Relaxed structures: amorphous Hf81Al19 oxynitride with 27% N

A learned potential made each cell by melting and quenching, and DFT then relaxed it at 0 K.

A cell of the glass, with its volume free (Al7Hf30N17O45), relaxed in r2SCAN+rVV10:
99
Lattice="10.6064 0 0 0 10.6064 0 0 0 10.6064" pbc="T T T"
Hf 0.437 10.406 0.223
O 5.614 5.22 0.298
Hf 1.83 7.058 0.349
O 7.051 2.17 0.412
O 8.529 9.103 0.422
Hf 4.041 9.728 0.448
O 9.859 3.406 0.603
N 2.798 5.229 0.618
O 8.222 5.248 0.594
O 0.254 8.362 0.831
Hf 7.928 0.312 1.104
O 6.999 7.382 1.183
Hf 4.351 3.913 1.348
N 0.204 5.872 1.263
Al 5.334 6.801 1.308
N 2.198 10.012 1.341
Hf 9.034 7.315 1.353
Hf 1.203 3.875 1.493
O 0.997 1.818 1.724
Hf 7.918 3.583 1.715
N 4.671 0.474 1.902
O 10.028 10.473 2.13
O 4.782 8.179 2.437
O 2.152 7.326 2.538
Hf 2.921 1.127 2.635
O 8.587 1.856 2.632
O 6.042 3.403 2.57
N 2.926 3.254 2.742
O 4.862 5.636 2.695
Hf 0.82 9.06 2.746
O 7.205 10.253 2.881
N 9.7 7.715 3.22
Hf 10.536 1.582 3.442
N 0.407 4.071 3.501
O 8.107 4.615 3.504
Hf 0.681 6.198 3.497
Hf 5.213 9.904 3.512
O 1.4 0.089 3.784
Hf 3.887 6.868 3.987
Hf 7.784 0.897 4.427
Hf 6.115 4.368 4.424
N 3.725 0.665 4.536
O 1.073 8.426 4.717
O 3.978 8.672 4.799
Hf 2.205 3.663 4.855
N 2.33 5.802 4.896
O 9.207 2.402 5.078
Hf 9.397 4.396 5.114
O 1.051 1.95 5.234
O 4.308 3.528 5.186
O 5.472 6.214 5.214
Hf 9.517 8.319 5.241
N 9.423 10.441 5.174
N 6.179 10.577 5.231
O 6.668 2.537 5.304
O 10.243 6.258 5.314
Hf 2.442 9.828 5.424
O 7.649 7.932 5.943
Hf 4.849 1.655 5.979
N 7.635 4.808 6.161
Al 10.504 0.975 6.286
O 0.76 4.295 6.453
Al 6.768 6.443 6.482
Hf 1.326 6.198 6.787
O 1.208 10.418 6.94
O 2.488 8.048 6.996
Hf 6.644 9.732 6.993
O 10.458 7.907 7.149
O 3.412 1.822 7.341
Hf 7.625 2.878 7.277
O 9.548 1.761 7.57
O 4.93 9.117 7.613
N 6.477 1.095 7.659
O 3.049 5.632 8.139
Al 1.352 8.975 8.062
N 6.182 6.722 8.258
Hf 4.132 7.468 8.402
O 7.986 9.123 8.377
N 6.246 3.52 8.573
Al 9.471 8.242 8.608
O 8.891 4.025 8.758
Al 2.932 1.637 9.016
O 0.775 6.51 9.148
O 0.019 9.428 9.12
Hf 10.23 2.394 9.356
Hf 6.929 5.17 9.41
O 4.028 0.376 9.524
O 1.289 1.203 9.478
Hf 5.705 1.715 9.519
Al 2.838 4.471 9.501
O 2.482 8.527 9.476
O 1.09 3.89 9.619
O 8.762 6.919 9.553
N 3.816 2.946 10.05
Hf 10.024 5.254 10.005
Hf 6.833 8.367 9.955
O 9.393 0.963 10.405
N 4.761 7.822 10.395
O 6.334 10.286 10.436

A cell of the glass, with its volume free (Al7Hf31N17O47), relaxed in r2SCAN+rVV10:
102
Lattice="10.7633 0 0 0 10.7633 0 0 0 10.7633" pbc="T T T"
O 3.857 3.59 0.072
N 1.38 1.647 0.217
O 5.967 6.896 0.304
Hf 10.16 5.321 0.541
N 0.563 7.102 0.531
O 6.499 4.215 0.576
O 0.836 9.959 0.727
O 1.34 4.301 0.932
Hf 7.984 2.816 0.978
Hf 10.012 8.758 1.038
Al 2.421 2.836 1.114
Hf 4.56 8.246 1.211
Hf 5.661 0.508 1.258
N 4.195 5.651 1.611
Hf 2.129 6.007 1.648
Hf 7.226 6.146 1.746
O 9.405 10.619 1.805
N 4.193 1.894 1.871
O 8.656 4.643 1.939
Hf 5.044 3.735 1.981
Hf 0.48 0.733 2.206
O 8.785 7.378 2.179
O 2.891 7.839 2.338
O 4.564 9.907 2.33
O 9.652 2.358 2.396
O 6.945 10.273 2.555
N 6.894 2.306 2.717
O 0.025 5.415 2.836
O 5.894 7.563 2.83
O 1.818 2.547 2.871
O 0.233 8.65 2.928
O 2.182 10.728 3.134
Al 9.794 3.927 3.295
O 6.28 5.028 3.299
Hf 8.424 0.642 3.425
Hf 3.57 1.305 3.708
O 2.497 5.638 3.683
Hf 4.453 6.317 3.814
Hf 10.156 7.122 3.841
O 4.161 3.619 3.999
Hf 2.106 8.872 4.025
N 10.408 0.487 4.145
Al 6.957 3.577 4.113
Hf 5.802 9.389 4.138
Hf 1.978 3.874 4.44
O 8.544 4.055 4.56
O 0.056 3.608 4.813
N 3.938 8.105 4.777
N 4.88 0.315 5.019
N 7.54 10.314 5.039
O 0.933 7.532 5.088
O 8.806 7.407 5.168
N 2.814 2.152 5.619
O 6.275 2.982 5.629
O 4.807 5.624 5.776
O 6.234 8.208 5.884
N 1.725 10.032 5.893
O 8.661 1.696 5.951
Al 9.439 3.312 6.027
Hf 10.621 0.49 6.05
Hf 6.731 0.997 6.314
Hf 4.533 3.67 6.298
Hf 8.099 8.806 6.382
O 2.298 4.412 6.465
Hf 3.389 0.256 6.597
Hf 4.595 7.468 6.801
O 9.997 9.506 6.838
Hf 1.004 8.405 7
O 0.072 2.434 7.092
Al 1.811 2.643 7.112
O 8.775 4.279 7.314
O 2.65 7.127 7.298
O 0.136 6.605 7.579
O 4.269 9.429 7.65
N 5.048 1.492 7.67
O 8.113 7.441 7.935
N 7.29 10.401 8.018
N 2.256 1.068 8.246
Hf 1.786 5.489 8.234
O 4.541 4.239 8.302
Hf 9.229 5.805 8.353
O 5.497 6.923 8.626
O 2.001 3.468 8.724
Hf 5.399 10.457 8.906
O 1.279 8.987 8.952
O 9.851 0.925 9.21
Hf 3.806 2.331 9.155
O 0.065 4.879 9.33
Al 8.378 0.084 9.529
Hf 0.192 2.513 9.496
Hf 7.226 7.818 9.689
N 2.789 6.221 9.927
Hf 2.159 10.657 10.047
Hf 4.652 5.478 10.052
Al 1.858 7.819 10.165
N 4.205 0.682 10.29
O 8.676 9.223 10.263
N 8.481 6.263 10.363
O 9.54 3.339 10.63
O 3.2 8.893 10.628
O 5.927 9.388 10.643
O 7.303 1.128 10.685

A cell of the glass, with its volume free (Al7Hf30N17O45), relaxed in r2SCAN+rVV10:
99
Lattice="10.6823 0 0 0 10.6823 0 0 0 10.6823" pbc="T T T"
N 0.362 6.484 0.157
Al 7.102 9.668 0.177
Hf 3.499 9.216 0.277
N 1.463 9.487 0.265
Hf 5.204 3.85 0.432
O 9.315 1.507 0.955
O 7.093 2.942 1.164
O 9.802 4.169 1.229
O 6.036 5.582 1.194
O 3.554 7.283 1.241
O 2.443 1.795 1.31
O 8.44 6.376 1.319
Hf 0.41 2.206 1.563
O 1.887 5.084 1.71
O 6.188 8.146 1.754
Al 0.655 9.401 1.84
N 7.596 10.123 1.925
O 3.931 10.267 2.01
Hf 10.658 5.953 2.127
Hf 8.387 8.188 2.312
O 4.485 3.815 2.373
Hf 7.725 4.718 2.362
Hf 8.032 1.379 2.475
Hf 4.95 6.821 2.682
N 10.466 8.02 2.666
N 0.875 0.265 2.806
Al 2.717 0.653 2.824
O 5.979 1.338 3.012
Hf 5.746 9.917 2.974
O 0.617 3.162 3.367
Hf 2.488 4.249 3.434
O 8.38 3.134 3.46
Al 4.972 2.63 3.569
N 9.099 5.632 3.602
O 3.247 2.165 3.769
O 6.406 5.623 3.774
O 4.729 8.462 3.902
O 3.751 5.773 4.024
O 9.036 0.552 4.144
O 0.942 5.598 4.057
N 7.766 8.037 4.227
Al 0.089 0.092 4.46
O 3.108 10.649 4.608
Hf 9.81 4 4.705
Al 7.757 6.288 4.9
O 5.536 3.183 5.149
Hf 10.638 7.098 5.078
O 6.302 10.455 5.051
O 10.376 9.203 5.271
Hf 8.271 9.581 5.422
O 2.883 3.785 5.49
O 0.77 1.136 5.742
Hf 4.832 5.299 5.727
Hf 2.762 1.69 5.844
Hf 4.354 9.568 5.818
N 9.37 5.834 6.024
N 8.399 3.082 6.106
Hf 6.804 1.822 6.158
N 4.583 7.484 6.241
O 0.243 3.613 6.429
O 1.412 6.551 6.435
N 6.704 5.767 6.488
O 4.409 0.949 6.721
O 8.418 0.536 6.893
N 8.112 8.565 7.139
O 2.6 9.297 7.067
Hf 9.977 1.899 7.224
Hf 1.878 4.449 7.177
Hf 8.313 4.803 7.406
O 3.718 5.343 7.413
Hf 2.951 7.343 7.434
Hf 6.315 7.651 7.443
O 5.514 9.558 7.584
O 2.385 2.574 7.843
O 6.461 2.063 8.069
N 10.572 0.444 8.548
Hf 8.927 9.808 8.549
O 10.578 8.452 8.608
Hf 5.148 0.446 8.791
N 9.183 3.157 8.791
Hf 1.385 9.854 8.865
O 1.368 5.134 8.964
N 8.9 5.899 9.145
O 5.772 7.102 9.226
N 3.181 0.225 9.418
O 2.898 7.723 9.414
O 7.492 0.327 9.662
O 6.712 4.322 9.699
Hf 7.644 2.415 9.827
Al 9.852 7.386 9.781
Hf 2.763 2.199 9.954
Hf 10.341 4.514 9.957
O 4.93 2.08 10.184
O 3.446 4.298 10.327
Hf 7.223 6.371 10.284
N 8.355 8.441 10.289
O 0.867 2.86 10.363
O 5.412 9.767 10.357
Hf 2.363 6.081 10.626

A cell of the glass, with its volume free (Al7Hf31N17O47), relaxed in r2SCAN+rVV10:
102
Lattice="10.7585 0 0 0 10.7585 0 0 0 10.7585" pbc="T T T"
O 1.831 1.117 0.198
Hf 6.832 5.112 0.396
O 4.436 0.877 0.488
O 3.251 3.798 0.492
Al 2.009 5.195 0.514
Hf 4.438 7.557 0.471
N 9.803 1.437 0.567
N 0.805 9.569 0.556
N 8.71 4.061 0.817
O 0.728 6.542 0.785
Al 5.846 1.864 0.917
O 5.747 3.591 1.029
Hf 2.83 10.351 1.037
O 8.511 9.466 1.128
Hf 9.594 5.819 1.602
O 5.012 5.907 1.646
O 7.221 1.054 1.714
N 5.926 8.521 1.701
O 7.621 6.337 1.922
O 2.696 8.203 2.086
Hf 10.261 9.411 2.134
Hf 8.969 2.492 2.325
Hf 4.045 4.122 2.334
O 2.257 5.303 2.312
Al 1.455 6.919 2.515
O 10.404 7.522 2.709
Hf 7.006 9.975 2.935
O 3.509 10.625 2.92
N 10.114 4.502 3.141
O 5.303 2.748 3.256
Hf 6.06 6.869 3.253
N 10.527 1.693 3.47
O 2.779 2.807 3.478
O 8.919 10.233 3.557
O 0.835 9.825 3.686
O 7.771 3.202 3.806
Hf 0.813 3.279 3.903
O 4.619 5.318 4.021
Hf 2.678 9.112 4.076
Hf 4.262 1.287 4.198
O 7.22 8.282 4.219
O 1.804 7.13 4.287
O 4.45 8.018 4.404
N 6.072 0.204 4.533
O 7.11 5.606 4.517
Hf 10.292 0.137 4.933
Hf 6.036 3.826 4.918
Hf 8.881 4.54 5.024
O 3.448 10.602 5.438
Hf 3.658 6.344 5.602
O 10.597 3.503 5.656
O 9.622 6.383 5.71
O 4.529 2.466 5.813
Hf 0.629 7.411 6.047
Al 7.112 0.514 6.103
O 8.843 0.999 6.099
Hf 8.207 7.966 6.09
O 2.177 8.762 6.15
Hf 5.077 9.183 6.125
N 10.038 9.05 6.209
O 0.845 0.953 6.328
N 7.508 3.538 6.367
O 4.628 4.795 6.487
O 1.922 5.846 6.53
O 7 9.524 6.576
N 4.809 7.328 6.94
O 7.398 6.32 7.14
Hf 10.118 2.277 7.287
Al 4.005 3.204 7.334
Hf 2.382 10.664 7.273
O 6.176 1.06 7.525
O 4.21 9.857 7.763
O 2.435 3.695 7.954
N 10.071 4.353 8.127
Hf 5.692 5.854 8.068
Al 10.161 9.04 8.136
Hf 6.951 2.833 8.206
O 8.632 8.099 8.202
O 3.439 1.458 8.34
Hf 1.126 5.19 8.356
N 0.342 7.197 8.384
Hf 8.92 6.098 8.527
O 5.113 3.778 8.621
O 1.204 9.702 8.576
N 8.718 2.018 8.809
O 0.583 1.765 8.932
O 7.421 4.724 9.18
Hf 5.102 0.089 9.304
O 9.685 10.264 9.337
Hf 2.417 2.636 9.803
N 6.729 9.809 9.755
O 6.429 1.693 10.008
N 5.923 6.776 10.006
Hf 1.572 8.133 10.006
Hf 9.886 3.185 10.118
Al 0.296 0.376 10.243
N 0.97 4.156 10.222
O 2.849 6.449 10.237
Hf 8.172 0.518 10.284
N 3.489 9.171 10.288
O 8.795 6.646 10.485
Hf 7.35 8.227 10.756

A cell of the glass, with its volume free (Al7Hf30N17O45), relaxed in r2SCAN+rVV10:
99
Lattice="10.7324 0 0 0 10.7324 0 0 0 10.7324" pbc="T T T"
O 3.278 1.588 0.201
O 6.497 2.901 0.253
O 9.371 5.432 0.65
O 6.476 0.104 0.795
O 1.843 5.496 0.751
N 6.664 5.604 0.862
O 0.632 2.799 1.033
O 8.831 2.591 1.086
Hf 1.717 9.484 1.126
O 9.068 0.087 1.234
Hf 5.139 4.265 1.242
N 8.632 8.105 1.195
Hf 4.929 9.506 1.325
O 3.137 3.582 1.74
Hf 7.134 1.631 1.767
Hf 8.246 6.184 2.259
Al 9.388 9.37 2.251
Hf 3.651 1.713 2.355
O 0.353 8.896 2.531
N 5.603 2.866 2.648
Hf 10.16 3.105 2.636
O 4.195 8.237 2.625
O 2.419 0.036 2.656
Hf 2.244 5.216 2.717
O 5.146 0.314 2.805
O 4.31 5.482 2.848
O 8.404 4.243 3.12
O 6.66 6.763 3.509
O 0.678 4.28 3.573
Al 4.864 6.978 3.608
O 8.469 9.723 3.722
N 9.435 7.034 3.805
N 7.655 1.528 3.982
N 10.718 1.752 4.034
O 2.991 2.17 4.153
Hf 6.838 3.379 4.252
N 2.063 6.519 4.327
Hf 0.506 7.858 4.341
Hf 7.827 7.993 4.625
Hf 1.972 0.292 4.702
Hf 5.887 0.388 4.681
O 5.955 9.02 4.809
Hf 9.334 0.518 4.896
O 0.238 9.95 4.898
O 3.944 0.128 5.362
O 5.466 2.28 5.401
O 4.606 6.875 5.435
O 2.403 9.018 5.646
Hf 0.431 3.076 5.658
O 2.194 4.063 5.854
O 7.192 4.358 5.953
Hf 3.625 2.585 6.217
Hf 2.918 5.864 6.192
O 1.779 1.57 6.321
Hf 4.415 8.982 6.29
O 0.128 7.666 6.384
N 9.916 4.479 6.544
N 7.809 7.15 6.452
O 8.815 9.876 6.572
N 9.664 1.645 6.655
O 6.008 10.522 6.691
Hf 6.144 5.862 6.873
N 4.477 4.507 7.024
Al 1.438 8.68 7.099
Hf 9.61 6.351 7.201
Hf 8.503 3.172 7.411
O 2.394 7.237 7.64
Al 9.949 0.064 7.685
Hf 7.346 8.886 7.652
N 5.514 7.816 7.871
O 0.849 10.071 7.975
Al 5.773 0.882 8.08
O 4.092 1.641 8.116
O 6.546 2.449 8.088
O 3.609 9.712 8.1
Al 5.322 3.722 8.574
N 6.878 5.042 8.703
O 2.072 4.619 8.928
O 0 6.332 8.865
O 6.624 10.378 8.994
N 8.386 7.963 9.155
O 9.251 0.106 9.309
Hf 2.534 0.431 9.319
O 1.236 2.028 9.299
N 9.262 3.075 9.258
Al 4.453 8.682 9.347
Hf 2.046 6.412 9.616
Hf 6.075 6.666 9.948
O 4.008 6.927 9.884
O 4.365 4.028 10.076
Hf 10.182 1.606 10.433
Hf 8.01 4.107 10.44
Hf 2.25 3.398 10.508
Hf 9.809 7.204 10.46
Hf 7.845 9.673 10.548
O 0.917 0.043 10.73
O 0.96 7.938 10.691
N 5.986 8.516 10.683
N 3.421 9.633 10.678

A cell of the glass, with its volume free (Al7Hf30N17O45), relaxed in r2SCAN+rVV10:
99
Lattice="10.643 0 0 0 10.643 0 0 0 10.643" pbc="T T T"
O 3.402 7.064 0.043
O 4.995 2.236 0.185
O 7.301 2.849 0.221
Al 9.67 0.239 0.301
O 3.848 4.508 0.319
Hf 6.569 0.759 0.641
O 6.275 5.553 0.713
N 2.441 1.971 1.079
Hf 0.117 5.74 1.142
O 8.765 6.709 1.099
Hf 0.469 2.724 1.191
O 5.33 8.066 1.444
Hf 4.466 6.194 1.51
O 5.133 10.482 1.525
O 0.313 0.391 1.585
N 9.543 4.12 1.597
N 8.482 1.018 1.855
Hf 4.215 2.945 1.962
Hf 7.984 3.004 2.117
O 1.365 4.328 2.245
O 0.874 7.077 2.338
Al 1.996 0.755 2.424
O 2.811 9.816 2.534
Al 4.555 9.195 2.625
O 6.033 2.468 2.832
Hf 7.969 6.302 2.934
N 4.083 4.723 3.023
O 3.709 7.49 3.206
Hf 9.595 0.453 3.432
O 3.382 1.766 3.412
O 7.421 4.514 3.438
Hf 1.802 8.315 3.461
N 0.768 1.74 3.705
O 6.34 7.038 3.821
O 0.17 9.429 3.913
Hf 2 3.669 4.043
O 5.224 9.835 4.175
O 9.228 6.84 4.265
Hf 4.584 6.069 4.603
N 8.431 1.91 4.732
N 8.361 9.596 4.682
Hf 6.741 3.263 4.928
Hf 4.187 0.759 5.042
N 0.455 4.393 5.109
O 2.393 10.259 5.178
O 1.56 7.582 5.348
Hf 6.507 8.657 5.316
Al 1.347 1.062 5.395
Hf 9.914 8.287 5.41
O 3.006 5.012 5.481
O 2.641 2.307 5.774
O 5.53 4.756 5.817
N 5.384 2.124 5.941
Hf 9.812 3.108 5.898
N 4.6 7.66 5.957
O 8.116 4.286 6.096
Hf 8.476 0.29 6.27
Hf 1.286 5.762 6.422
N 10.551 1.107 6.548
O 7.236 7.094 6.722
Hf 3.044 8.855 6.794
Hf 4.023 3.647 6.889
N 6.719 9.935 6.922
N 10.225 6.802 6.965
O 4.099 10.617 6.957
O 9.335 9.269 7.251
Hf 8.592 5.748 7.47
O 1.296 9.449 7.623
Hf 5.76 1.026 7.815
O 2.036 4.289 7.842
Hf 5.393 6.941 7.793
N 9.884 3.816 7.931
O 2.074 6.968 7.96
O 8.064 1.152 8.127
Al 0.479 0.28 8.169
O 4.071 2.316 8.409
O 6.472 2.976 8.382
N 4.51 5.195 8.439
O 4.125 8.369 8.41
Al 0.826 3.292 8.717
Hf 0.182 7.993 8.655
O 1.472 1.623 8.849
Hf 7.65 9.228 8.776
Hf 8.419 2.899 9.101
O 8.861 7.409 9.135
O 7.657 5.058 9.241
Hf 2.611 5.623 9.516
N 6.38 7.733 9.482
O 10.427 9.977 9.546
N 5.8 10.563 9.531
Hf 5.625 4.073 9.865
Hf 3.21 1.261 9.973
O 0.731 6.647 10.079
O 9.879 1.95 10.236
O 2.99 10.024 10.181
O 1.074 4.122 10.301
Al 7.607 6.572 10.327
Hf 4.681 8.926 10.293
O 8.092 10.103 10.57
